Relaxed structures from a DFT study of the Al-terminated θ-CuAl2(110) / 3.3 N atoms per nm² / Al2-terminated θ-CuAl2(110) junction

They can include metastable forms and reference structures, such as a clean host or a free molecule. Learned potentials proposed many of the starting structures, and made any amorphous part.

The stack (Al66Cu36N2), relaxed in r2SCAN under constraints:
104
Lattice="8.3567 0 0 -4.0468 7.3115 0 0 0 36" pbc="T T F"
Al 3.536 1.273 6.5
Al -0.599 3.71 6.5
Al 3.624 6.147 6.5
Cu 1.425 0.054 7.27
Cu -0.642 1.273 7.27
Cu 5.647 2.492 7.27
Cu 3.58 3.71 7.27
Cu 1.513 4.929 7.27
Cu -0.555 6.147 7.27
Al 5.603 0.054 8.041
Al 1.469 2.492 8.041
Al -2.666 4.929 8.041
Al 0 0 9.392
Al 2.85 0.109 9.392
Al 4.222 2.437 9.392
Al -1.285 2.546 9.392
Al 0.088 4.874 9.392
Al 2.937 4.983 9.392
Al 5.603 0.054 10.744
Al 1.469 2.492 10.744
Al -2.666 4.929 10.744
Cu 1.42 0.048 11.497
Cu -0.64 1.279 11.499
Cu 5.65 2.486 11.506
Cu 3.583 3.719 11.497
Cu 1.509 4.924 11.499
Cu -0.548 6.148 11.506
Al 3.531 1.276 12.182
Al -0.593 3.707 12.241
Al 3.617 6.152 12.214
Al 6.328 1.202 13.624
Al 0.8 1.32 13.606
Al 2.172 3.648 13.607
Al 5.025 3.759 13.594
Al -1.962 6.081 13.595
Al 0.906 6.18 13.623
Al 3.59 1.245 14.818
Al -0.478 3.644 14.947
Al 3.668 6.126 14.876
Cu 1.554 0.09 15.707
Cu 5.762 2.535 15.714
Cu 3.616 3.587 15.707
Cu -0.533 6.032 15.714
Cu -0.591 1.187 15.8
Cu 1.617 4.933 15.8
Al 5.599 0.062 16.359
Al -2.659 4.929 16.388
Al 1.526 2.463 16.53
Al 0.224 0.065 17.919
N 4.686 0.602 17.919
Al 4.438 2.45 17.92
Al -1.117 2.509 17.918
Al 0.208 4.757 17.919
Al 2.995 4.766 17.918
N 4.742 5.495 17.919
Al -1.097 7.236 17.918
Al 1.525 2.467 19.308
Al 5.599 0.067 19.48
Al -2.659 4.934 19.452
Cu -0.592 1.191 20.038
Cu 1.617 4.938 20.037
Cu 1.554 0.095 20.13
Cu 5.762 2.54 20.124
Cu 3.615 3.591 20.131
Cu -0.533 6.037 20.124
Al -0.479 3.649 20.894
Al 3.59 1.251 21.02
Al 3.668 6.131 20.964
Al 6.326 1.212 22.216
Al 0.797 1.331 22.229
Al 2.169 3.659 22.23
Al 5.024 3.769 22.243
Al -1.964 6.091 22.244
Al 0.903 6.19 22.215
Al -0.594 3.721 23.604
Al 3.618 6.165 23.627
Al 3.532 1.29 23.657
Cu 1.424 0.069 24.334
Cu -0.644 1.288 24.334
Cu 5.646 2.507 24.334
Cu 3.579 3.725 24.334
Cu 1.511 4.944 24.334
Cu -0.556 6.162 24.334
Al 5.602 0.069 25.105
Al 1.467 2.507 25.105
Al -2.667 4.944 25.105
Al -0.001 0.015 26.456
Al 2.848 0.124 26.456
Al 4.221 2.452 26.456
Al -1.286 2.561 26.456
Al 0.087 4.889 26.456
Al 2.936 4.998 26.456
Al 5.602 0.069 27.808
Al 1.467 2.507 27.808
Al -2.667 4.944 27.808
Cu 1.424 0.069 28.578
Cu -0.644 1.288 28.578
Cu 5.646 2.507 28.578
Cu 3.579 3.725 28.578
Cu 1.511 4.944 28.578
Cu -0.556 6.162 28.578
Al 3.535 1.288 29.348
Al -0.6 3.725 29.348
Al 3.622 6.162 29.348

The stack (Al66Cu36N2), relaxed in r2SCAN under constraints:
104
Lattice="8.3567 0 0 -4.0468 7.3115 0 0 0 36" pbc="T T F"
Al 3.536 1.273 6.5
Al -0.599 3.71 6.5
Al 3.624 6.147 6.5
Cu 1.425 0.054 7.27
Cu -0.642 1.273 7.27
Cu 5.647 2.492 7.27
Cu 3.58 3.71 7.27
Cu 1.513 4.929 7.27
Cu -0.555 6.147 7.27
Al 5.603 0.054 8.041
Al 1.469 2.492 8.041
Al -2.666 4.929 8.041
Al 0 0 9.392
Al 2.85 0.109 9.392
Al 4.222 2.437 9.392
Al -1.285 2.546 9.392
Al 0.088 4.874 9.392
Al 2.937 4.983 9.392
Al 5.603 0.054 10.744
Al 1.469 2.492 10.744
Al -2.666 4.929 10.744
Cu 1.43 0.054 11.493
Cu -0.645 1.277 11.493
Cu 5.647 2.492 11.513
Cu 3.583 3.706 11.493
Cu 1.507 4.929 11.493
Cu -0.555 6.147 11.513
Al 3.624 6.147 12.189
Al 3.541 1.27 12.252
Al -0.604 3.713 12.252
Al 6.286 1.224 13.626
Al 0.784 1.331 13.581
Al 2.153 3.654 13.581
Al 5.007 3.76 13.626
Al -1.974 6.094 13.626
Al 0.864 6.202 13.626
Al 3.623 6.149 14.824
Al 3.521 1.283 14.964
Al -0.584 3.703 14.964
Cu 1.433 0.092 15.707
Cu -0.615 1.3 15.707
Cu 3.552 3.686 15.707
Cu 1.503 4.893 15.707
Cu 5.647 2.493 15.807
Cu -0.555 6.149 15.807
Al 5.606 0.054 16.403
Al -2.669 4.932 16.403
Al 1.468 2.493 16.549
Al 0.005 0.01 17.926
Al 2.862 0.154 17.926
Al 4.19 2.407 17.927
Al -1.253 2.58 17.927
Al 0.075 4.832 17.927
Al 2.932 4.976 17.926
N 4.78 5.467 17.926
N 2.466 6.831 17.926
Al 1.468 2.494 19.304
Al 5.605 0.055 19.448
Al -2.669 4.932 19.449
Cu 5.647 2.494 20.047
Cu -0.555 6.149 20.047
Cu 1.433 0.093 20.144
Cu -0.616 1.3 20.144
Cu 3.552 3.687 20.144
Cu 1.503 4.895 20.144
Al 3.521 1.284 20.892
Al -0.584 3.703 20.892
Al 3.623 6.149 21.027
Al 6.284 1.227 22.228
Al 5.007 3.761 22.228
Al -1.974 6.095 22.228
Al 0.862 6.205 22.228
Al 0.783 1.334 22.267
Al 2.151 3.655 22.267
Al 3.539 1.273 23.608
Al -0.606 3.717 23.607
Al 3.621 6.151 23.663
Cu 1.423 0.058 24.35
Cu -0.645 1.276 24.35
Cu 5.645 2.495 24.35
Cu 3.578 3.713 24.35
Cu 1.51 4.932 24.35
Cu -0.557 6.15 24.35
Al 5.601 0.058 25.12
Al 1.467 2.495 25.12
Al -2.668 4.932 25.12
Al -0.002 0.003 26.472
Al 2.848 0.112 26.472
Al 4.22 2.44 26.472
Al -1.287 2.549 26.472
Al 0.086 4.878 26.472
Al 2.935 4.986 26.472
Al 5.601 0.058 27.823
Al 1.467 2.495 27.823
Al -2.668 4.932 27.823
Cu 1.423 0.058 28.594
Cu -0.645 1.276 28.594
Cu 5.645 2.495 28.594
Cu 3.578 3.713 28.594
Cu 1.51 4.932 28.594
Cu -0.557 6.15 28.594
Al 3.534 1.276 29.364
Al -0.601 3.713 29.364
Al 3.622 6.15 29.364

The stack (Al66Cu36N2), relaxed in r2SCAN under constraints:
104
Lattice="8.3567 0 0 -4.0468 7.3115 0 0 0 36" pbc="T T F"
Al 3.536 1.273 6.5
Al -0.599 3.71 6.5
Al 3.624 6.147 6.5
Cu 1.425 0.054 7.27
Cu -0.642 1.273 7.27
Cu 5.647 2.492 7.27
Cu 3.58 3.71 7.27
Cu 1.513 4.929 7.27
Cu -0.555 6.147 7.27
Al 5.603 0.054 8.041
Al 1.469 2.492 8.041
Al -2.666 4.929 8.041
Al 0 0 9.392
Al 2.85 0.109 9.392
Al 4.222 2.437 9.392
Al -1.285 2.546 9.392
Al 0.088 4.874 9.392
Al 2.937 4.983 9.392
Al 5.603 0.054 10.744
Al 1.469 2.492 10.744
Al -2.666 4.929 10.744
Cu 1.427 0.057 11.503
Cu -0.643 1.273 11.496
Cu 5.645 2.49 11.503
Cu 3.579 3.708 11.503
Cu 1.513 4.93 11.496
Cu -0.554 6.151 11.503
Al 3.536 1.274 12.236
Al -0.6 3.712 12.221
Al 3.625 6.147 12.221
Al 6.298 1.216 13.609
Al 0.773 1.335 13.608
Al 2.146 3.664 13.609
Al 5.005 3.769 13.616
Al -1.981 6.093 13.617
Al 0.879 6.199 13.609
Al 3.535 1.278 14.942
Al -0.563 3.694 14.911
Al 3.587 6.173 14.911
Cu 1.445 0.077 15.7
Cu 5.626 2.479 15.7
Cu 3.574 3.688 15.7
Cu -0.549 6.179 15.7
Cu -0.643 1.278 15.773
Cu 1.512 4.934 15.773
Al 5.57 0.079 16.554
Al 1.501 2.477 16.554
Al -2.666 4.934 16.554
Al 0.107 0.151 17.918
Al 2.891 0.186 17.916
Al 4.182 2.376 17.918
Al 6.966 2.41 17.916
N -1.506 4.253 17.917
Al 2.864 4.829 17.916
Al 0.162 5.044 17.917
N 4.532 5.62 17.916
Al 5.571 0.084 19.279
Al 1.503 2.482 19.28
Al -2.665 4.938 19.279
Cu 1.447 0.082 20.133
Cu -0.641 1.283 20.06
Cu 5.627 2.484 20.134
Cu 3.575 3.693 20.134
Cu 1.514 4.939 20.06
Cu -0.549 6.184 20.133
Al 3.537 1.283 20.894
Al -0.562 3.699 20.922
Al 3.589 6.179 20.923
Al 6.298 1.226 22.224
Al 0.775 1.345 22.223
Al 2.147 3.673 22.224
Al 5.007 3.779 22.216
Al -1.98 6.103 22.217
Al 0.879 6.209 22.223
Al 3.536 1.288 23.604
Al -0.6 3.726 23.615
Al 3.625 6.162 23.615
Cu 1.425 0.069 24.329
Cu -0.642 1.288 24.329
Cu 5.647 2.507 24.329
Cu 3.58 3.725 24.329
Cu 1.513 4.944 24.329
Cu -0.555 6.162 24.329
Al 5.603 0.069 25.1
Al 1.469 2.507 25.1
Al -2.666 4.944 25.1
Al 0 0.015 26.451
Al 2.85 0.124 26.451
Al 4.222 2.452 26.451
Al -1.285 2.561 26.451
Al 0.088 4.889 26.451
Al 2.938 4.998 26.451
Al 5.603 0.069 27.803
Al 1.469 2.507 27.803
Al -2.666 4.944 27.803
Cu 1.425 0.069 28.573
Cu -0.642 1.288 28.573
Cu 5.647 2.507 28.573
Cu 3.58 3.725 28.573
Cu 1.513 4.944 28.573
Cu -0.555 6.162 28.573
Al 3.536 1.288 29.343
Al -0.598 3.725 29.343
Al 3.624 6.162 29.343

The stack (Al66Cu36N2), relaxed in r2SCAN under constraints:
104
Lattice="8.3567 0 0 -4.0468 7.3115 0 0 0 36" pbc="T T F"
Al 3.536 1.273 6.5
Al -0.599 3.71 6.5
Al 3.624 6.147 6.5
Cu 1.425 0.054 7.27
Cu -0.642 1.273 7.27
Cu 5.647 2.492 7.27
Cu 3.58 3.71 7.27
Cu 1.513 4.929 7.27
Cu -0.555 6.147 7.27
Al 5.603 0.054 8.041
Al 1.469 2.492 8.041
Al -2.666 4.929 8.041
Al 0 0 9.392
Al 2.85 0.109 9.392
Al 4.222 2.437 9.392
Al -1.285 2.546 9.392
Al 0.088 4.874 9.392
Al 2.937 4.983 9.392
Al 5.603 0.054 10.744
Al 1.469 2.492 10.744
Al -2.666 4.929 10.744
Cu 1.43 0.05 11.5
Cu -0.643 1.273 11.505
Cu 5.641 2.497 11.5
Cu 3.581 3.707 11.502
Cu 1.512 4.929 11.508
Cu -0.557 6.151 11.501
Al -0.609 3.72 12.21
Al 3.634 6.138 12.21
Al 3.536 1.273 12.26
Al 6.237 1.223 13.576
Al 0.833 1.328 13.576
Al 2.176 3.667 13.614
Al 4.994 3.768 13.644
Al -1.972 6.095 13.645
Al 0.846 6.195 13.613
Al -0.647 3.753 14.871
Al 3.667 6.114 14.871
Al 3.533 1.278 14.995
Cu -0.645 1.278 15.543
Cu 1.51 4.933 15.683
Cu 1.418 0.062 15.795
Cu 5.649 2.493 15.795
Cu 3.554 3.72 15.818
Cu -0.534 6.147 15.817
Al 5.673 0.049 16.405
Al 1.393 2.507 16.406
Al -2.669 4.934 16.578
Al 2.913 0.129 17.933
Al 4.154 2.43 17.934
Al 6.885 2.593 17.933
N 0.36 2.946 17.933
Al 0.113 4.859 17.934
Al 2.907 5.012 17.933
N 2.66 6.924 17.932
Al -3.865 7.278 17.933
Al -2.668 4.936 19.288
Al 5.673 0.052 19.459
Al 1.394 2.51 19.46
Cu 3.554 3.723 20.049
Cu -0.534 6.15 20.049
Cu 1.418 0.066 20.071
Cu 5.649 2.496 20.071
Cu 1.51 4.937 20.183
Cu -0.645 1.281 20.322
Al 3.533 1.281 20.874
Al -0.647 3.756 20.996
Al 3.667 6.117 20.996
Al 4.993 3.774 22.222
Al -1.974 6.103 22.223
Al 6.235 1.227 22.289
Al 0.83 1.339 22.289
Al 2.174 3.676 22.254
Al 0.844 6.202 22.253
Al 3.532 1.285 23.612
Al -0.613 3.731 23.658
Al 3.629 6.15 23.658
Cu 1.421 0.066 24.362
Cu -0.647 1.285 24.362
Cu 5.643 2.504 24.362
Cu 3.576 3.722 24.362
Cu 1.508 4.941 24.362
Cu -0.559 6.159 24.362
Al 5.599 0.066 25.132
Al 1.464 2.504 25.132
Al -2.67 4.941 25.132
Al -0.004 0.012 26.483
Al 2.845 0.121 26.483
Al 4.218 2.449 26.483
Al -1.289 2.558 26.483
Al 0.083 4.886 26.483
Al 2.933 4.995 26.483
Al 5.599 0.066 27.835
Al 1.464 2.504 27.835
Al -2.67 4.941 27.835
Cu 1.421 0.066 28.605
Cu -0.647 1.285 28.605
Cu 5.643 2.504 28.605
Cu 3.576 3.722 28.605
Cu 1.508 4.941 28.605
Cu -0.559 6.159 28.605
Al 3.532 1.285 29.376
Al -0.603 3.722 29.376
Al 3.619 6.159 29.376

The stack (Al66Cu36N2), relaxed in r2SCAN under constraints:
104
Lattice="8.3567 0 0 -4.0468 7.3115 0 0 0 36" pbc="T T F"
Al 3.536 1.273 6.5
Al -0.599 3.71 6.5
Al 3.624 6.147 6.5
Cu 1.425 0.054 7.27
Cu -0.642 1.273 7.27
Cu 5.647 2.492 7.27
Cu 3.58 3.71 7.27
Cu 1.513 4.929 7.27
Cu -0.555 6.147 7.27
Al 5.603 0.054 8.041
Al 1.469 2.492 8.041
Al -2.666 4.929 8.041
Al 0 0 9.392
Al 2.85 0.109 9.392
Al 4.222 2.437 9.392
Al -1.285 2.546 9.392
Al 0.088 4.874 9.392
Al 2.937 4.983 9.392
Al 5.603 0.054 10.744
Al 1.469 2.492 10.744
Al -2.666 4.929 10.744
Cu 1.425 0.054 11.508
Cu -0.644 1.277 11.503
Cu 5.653 2.487 11.501
Cu 3.58 3.71 11.506
Cu 1.507 4.934 11.501
Cu -0.553 6.144 11.503
Al 3.547 1.264 12.212
Al 3.613 6.157 12.212
Al -0.598 3.71 12.262
Al 6.299 1.219 13.646
Al 0.76 1.319 13.614
Al 2.106 3.658 13.578
Al 5.054 3.763 13.578
Al -1.956 6.102 13.615
Al 0.862 6.202 13.646
Al 3.583 1.236 14.871
Al 3.579 6.186 14.872
Al -0.598 3.711 14.998
Cu 3.58 3.711 15.549
Cu 1.425 0.055 15.682
Cu -0.619 1.269 15.82
Cu 5.643 2.496 15.798
Cu 1.519 4.926 15.798
Cu -0.577 6.152 15.82
Al 1.544 2.48 16.411
Al 5.617 4.941 16.412
Al 5.604 0.054 16.583
Al 2.822 0.126 17.936
N 2.576 2.036 17.936
Al 4.406 2.394 17.937
Al -1.218 2.564 17.936
Al 0.025 4.862 17.937
Al 2.759 5.014 17.937
N 4.586 5.388 17.936
Al -4.025 7.296 17.937
Al 5.605 0.055 19.291
Al 1.544 2.482 19.461
Al 5.617 4.942 19.462
Cu -0.619 1.27 20.054
Cu 5.643 2.497 20.075
Cu 1.518 4.927 20.075
Cu -0.577 6.153 20.053
Cu 1.426 0.057 20.191
Cu 3.58 3.712 20.323
Al -0.598 3.712 20.878
Al 3.583 1.237 21.002
Al 3.579 6.186 21.002
Al 6.297 1.223 22.228
Al 0.861 6.205 22.227
Al 0.759 1.322 22.259
Al 2.105 3.66 22.294
Al 5.052 3.77 22.293
Al -1.958 6.107 22.259
Al -0.602 3.717 23.616
Al 3.543 1.271 23.663
Al 3.61 6.163 23.662
Cu 1.422 0.061 24.367
Cu -0.646 1.28 24.367
Cu 5.644 2.498 24.367
Cu 3.577 3.717 24.367
Cu 1.509 4.935 24.367
Cu -0.558 6.154 24.367
Al 5.6 0.061 25.138
Al 1.466 2.498 25.138
Al -2.669 4.935 25.138
Al -0.003 0.007 26.489
Al 2.846 0.115 26.489
Al 4.219 2.444 26.489
Al -1.288 2.553 26.489
Al 0.085 4.881 26.489
Al 2.934 4.99 26.489
Al 5.6 0.061 27.841
Al 1.466 2.498 27.841
Al -2.669 4.935 27.841
Cu 1.422 0.061 28.611
Cu -0.646 1.28 28.611
Cu 5.644 2.498 28.611
Cu 3.577 3.717 28.611
Cu 1.509 4.935 28.611
Cu -0.558 6.154 28.611
Al 3.533 1.28 29.381
Al -0.602 3.717 29.381
Al 3.62 6.154 29.381

The stack (Al66Cu36N2), relaxed in r2SCAN under constraints:
104
Lattice="8.3567 0 0 -4.0468 7.3115 0 0 0 36" pbc="T T F"
Al 3.536 1.273 6.5
Al -0.599 3.71 6.5
Al 3.624 6.147 6.5
Cu 1.425 0.054 7.27
Cu -0.642 1.273 7.27
Cu 5.647 2.492 7.27
Cu 3.58 3.71 7.27
Cu 1.513 4.929 7.27
Cu -0.555 6.147 7.27
Al 5.603 0.054 8.041
Al 1.469 2.492 8.041
Al -2.666 4.929 8.041
Al 0 0 9.392
Al 2.85 0.109 9.392
Al 4.222 2.437 9.392
Al -1.285 2.546 9.392
Al 0.088 4.874 9.392
Al 2.937 4.983 9.392
Al 5.603 0.054 10.744
Al 1.469 2.492 10.744
Al -2.666 4.929 10.744
Cu 1.416 0.053 11.484
Cu -0.64 1.268 11.516
Cu 5.636 2.474 11.515
Cu 3.588 3.716 11.514
Cu 1.534 4.921 11.514
Cu -0.536 6.161 11.491
Al -0.602 3.718 12.128
Al 3.527 1.272 12.228
Al 3.638 6.142 12.31
Al -1.989 6.056 13.526
Al 0.877 1.241 13.641
Al 6.34 1.2 13.639
Al 5.041 3.732 13.649
Al 0.924 6.195 13.588
Al 2.22 3.628 13.654
Al -0.429 3.444 14.726
Al 3.638 1.26 14.897
Al 3.86 5.996 15.07
Cu 1.623 0.036 15.844
Cu -0.557 1.104 15.758
Cu 5.857 2.574 15.763
Cu 3.644 3.574 15.825
Cu 1.617 4.956 15.76
Al -0.63 5.81 15.788
Al 5.668 0.061 16.393
Al 1.52 2.462 16.434
Cu 5.554 4.93 16.831
N 4.709 0.587 17.938
Al 4.548 2.49 17.947
Al -1.111 2.322 17.956
N 0.626 2.987 18.008
Al 3.181 4.879 17.965
Al -3.835 7.131 17.958
Al 0.417 4.835 18.093
Al -1.079 7.166 18.056
Al -2.523 4.853 19.379
Al 5.689 0.018 19.467
Al 1.546 2.455 19.57
Cu 1.604 0.016 20.128
Cu 3.715 3.571 20.111
Cu -0.545 1.1 20.183
Cu 5.86 2.473 20.19
Cu 1.737 4.945 20.217
Cu -0.427 5.989 20.232
Al 3.673 1.205 21.035
Al 3.843 6.032 20.986
Al -0.472 3.64 21.095
Al 6.393 1.172 22.32
Al 0.894 1.267 22.292
Al 2.276 3.597 22.298
Al 5.106 3.711 22.302
Al -1.881 6.043 22.316
Al 0.982 6.164 22.333
Al 3.615 1.241 23.711
Al -0.517 3.677 23.737
Al 3.711 6.112 23.69
Cu 1.508 0.021 24.419
Cu -0.56 1.239 24.419
Cu 5.73 2.458 24.419
Cu 3.663 3.676 24.419
Cu 1.595 4.895 24.419
Cu -0.472 6.114 24.419
Al 5.686 0.021 25.189
Al 1.551 2.458 25.189
Al -2.583 4.895 25.189
Al 2.932 0.075 26.541
Al 4.305 2.404 26.541
Al -1.202 2.512 26.541
Al 0.17 4.841 26.541
Al 3.02 4.949 26.541
Al -3.964 7.278 26.541
Al 5.686 0.021 27.892
Al 1.551 2.458 27.892
Al -2.583 4.895 27.892
Cu 1.508 0.021 28.662
Cu -0.56 1.239 28.662
Cu 5.73 2.458 28.662
Cu 3.663 3.676 28.662
Cu 1.595 4.895 28.662
Cu -0.472 6.114 28.662
Al 3.619 1.239 29.433
Al -0.516 3.676 29.433
Al 3.706 6.114 29.433

The stack (Al66Cu36N2), relaxed in r2SCAN under constraints:
104
Lattice="8.3567 0 0 -4.0468 7.3115 0 0 0 36" pbc="T T F"
Al 3.536 1.273 6.5
Al -0.599 3.71 6.5
Al 3.624 6.147 6.5
Cu 1.425 0.054 7.27
Cu -0.642 1.273 7.27
Cu 5.647 2.492 7.27
Cu 3.58 3.71 7.27
Cu 1.513 4.929 7.27
Cu -0.555 6.147 7.27
Al 5.603 0.054 8.041
Al 1.469 2.492 8.041
Al -2.666 4.929 8.041
Al 0 0 9.392
Al 2.85 0.109 9.392
Al 4.222 2.437 9.392
Al -1.285 2.546 9.392
Al 0.088 4.874 9.392
Al 2.937 4.983 9.392
Al 5.603 0.054 10.744
Al 1.469 2.492 10.744
Al -2.666 4.929 10.744
Cu 1.427 0.046 11.512
Cu -0.629 1.281 11.494
Cu 5.645 2.488 11.501
Cu 3.577 3.714 11.496
Cu 1.503 4.924 11.503
Cu -0.555 6.151 11.513
Al 3.539 1.271 12.221
Al -0.6 3.708 12.221
Al 3.617 6.152 12.2
Al 6.307 1.173 13.567
Al 0.785 1.324 13.626
Al 2.178 3.627 13.603
Al 5.039 3.796 13.572
Al 0.889 6.175 13.636
Al -1.935 6.106 13.661
Al 3.671 6.143 14.844
Al 3.575 1.161 14.915
Al -0.489 3.74 14.875
Cu 3.626 3.584 15.693
Cu 1.665 4.947 15.745
Cu 1.519 0.123 15.77
Cu -0.649 1.172 15.77
Al 5.705 2.471 15.883
Cu -0.496 6.065 15.858
Al 1.471 2.501 16.436
Al -2.679 5.035 16.399
Al 1.608 7.255 16.646
Al 3.074 0.151 17.976
N 0.545 3.065 17.989
Al 3.158 4.576 17.971
Al 0.386 4.954 17.985
N 4.793 5.461 17.999
Al -3.824 7.302 17.995
Cu 4.471 2.212 18.09
Al -1.194 2.324 18.106
Al 5.69 0.054 19.388
Al 1.545 2.484 19.495
Al -2.626 4.906 19.537
Cu -0.463 6.05 20.1
Cu 1.59 0.09 20.188
Cu -0.552 1.13 20.231
Cu 5.812 2.499 20.206
Cu 1.697 4.968 20.193
Cu 3.65 3.589 20.25
Al 3.7 1.202 20.955
Al -0.486 3.688 21.048
Al 3.733 6.103 21.103
Al 6.344 1.194 22.331
Al 0.848 1.314 22.331
Al 2.202 3.646 22.33
Al 5.087 3.759 22.32
Al -1.892 6.092 22.294
Al 0.918 6.184 22.307
Al 3.574 1.272 23.684
Al -0.566 3.719 23.719
Al 3.654 6.156 23.748
Cu 1.458 0.06 24.427
Cu -0.609 1.279 24.427
Cu 5.68 2.497 24.427
Cu 3.613 3.716 24.427
Cu 1.546 4.934 24.427
Cu -0.521 6.153 24.427
Al 5.636 0.06 25.198
Al 1.502 2.497 25.198
Al -2.633 4.934 25.198
Al 0.033 0.006 26.549
Al 2.883 0.114 26.549
Al 4.255 2.443 26.549
Al -1.252 2.552 26.549
Al 0.121 4.88 26.549
Al 2.971 4.989 26.549
Al 5.636 0.06 27.9
Al 1.502 2.497 27.9
Al -2.633 4.934 27.9
Cu 1.458 0.06 28.671
Cu -0.609 1.279 28.671
Cu 5.68 2.497 28.671
Cu 3.613 3.716 28.671
Cu 1.546 4.934 28.671
Cu -0.521 6.153 28.671
Al 3.569 1.279 29.441
Al -0.565 3.716 29.441
Al 3.657 6.153 29.441

The stack (Al66Cu36N2), relaxed in r2SCAN under constraints:
104
Lattice="8.3567 0 0 -4.0468 7.3115 0 0 0 36" pbc="T T F"
Al 3.536 1.273 6.5
Al -0.599 3.71 6.5
Al 3.624 6.147 6.5
Cu 1.425 0.054 7.27
Cu -0.642 1.273 7.27
Cu 5.647 2.492 7.27
Cu 3.58 3.71 7.27
Cu 1.513 4.929 7.27
Cu -0.555 6.147 7.27
Al 5.603 0.054 8.041
Al 1.469 2.492 8.041
Al -2.666 4.929 8.041
Al 0 0 9.392
Al 2.85 0.109 9.392
Al 4.222 2.437 9.392
Al -1.285 2.546 9.392
Al 0.088 4.874 9.392
Al 2.937 4.983 9.392
Al 5.603 0.054 10.744
Al 1.469 2.492 10.744
Al -2.666 4.929 10.744
Cu 1.422 0.044 11.517
Cu -0.637 1.278 11.506
Cu 5.651 2.481 11.497
Cu 3.589 3.712 11.506
Cu 1.507 4.93 11.493
Cu -0.553 6.153 11.504
Al 3.541 1.269 12.211
Al -0.596 3.714 12.227
Al 3.616 6.148 12.204
Al 6.289 1.198 13.623
Al 0.788 1.314 13.624
Al 2.135 3.629 13.561
Al 5.084 3.779 13.577
Al 0.909 6.158 13.636
Al -1.924 6.1 13.657
Al 3.656 1.089 14.878
Al -0.565 3.703 14.89
Al 3.689 6.159 14.854
Cu 7.708 1.158 15.744
Cu 1.531 0.115 15.76
Cu 5.723 2.521 15.784
Al 3.595 3.528 15.816
Cu 1.671 4.936 15.783
Cu -0.489 6.068 15.853
Al 1.328 2.457 16.494
Al -2.61 4.982 16.461
Al 5.629 0.068 16.597
Al 0.182 0.043 17.971
Al 3.046 0.217 17.961
Cu 4.395 2.317 18.041
Al 7.011 2.376 17.984
N 0.424 3.077 18.02
Al 0.277 4.967 17.986
N 4.744 5.507 17.975
Al 3.038 4.771 18.112
Al 5.613 0.101 19.347
Al 1.457 2.533 19.511
Al -2.696 4.939 19.527
Cu -0.543 6.103 20.094
Cu 1.507 0.135 20.174
Cu -0.638 1.179 20.2
Cu 5.732 2.535 20.179
Cu 1.605 5.018 20.209
Cu 3.571 3.628 20.258
Al 3.623 1.243 20.946
Al -0.58 3.735 21.049
Al 3.659 6.151 21.087
Al 6.265 1.245 22.315
Al 0.762 1.356 22.316
Al 2.118 3.686 22.329
Al 5.011 3.798 22.313
Al -1.973 6.139 22.284
Al 0.838 6.236 22.307
Al 3.495 1.313 23.678
Al -0.646 3.761 23.717
Al 3.574 6.199 23.735
Cu 1.379 0.102 24.419
Cu -0.688 1.32 24.419
Cu 5.601 2.539 24.419
Cu 3.534 3.758 24.419
Cu 1.467 4.976 24.419
Cu -0.6 6.195 24.419
Al 5.557 0.102 25.189
Al 1.423 2.539 25.189
Al -2.712 4.976 25.189
Al 8.311 0.048 26.541
Al 2.804 0.156 26.541
Al 4.176 2.485 26.541
Al -1.331 2.593 26.541
Al 0.042 4.922 26.541
Al 2.892 5.031 26.541
Al 5.557 0.102 27.892
Al 1.423 2.539 27.892
Al -2.712 4.976 27.892
Cu 1.379 0.102 28.663
Cu -0.688 1.32 28.663
Cu 5.601 2.539 28.663
Cu 3.534 3.758 28.663
Cu 1.467 4.976 28.663
Cu -0.6 6.195 28.663
Al 3.49 1.32 29.433
Al -0.644 3.758 29.433
Al 3.578 6.195 29.433
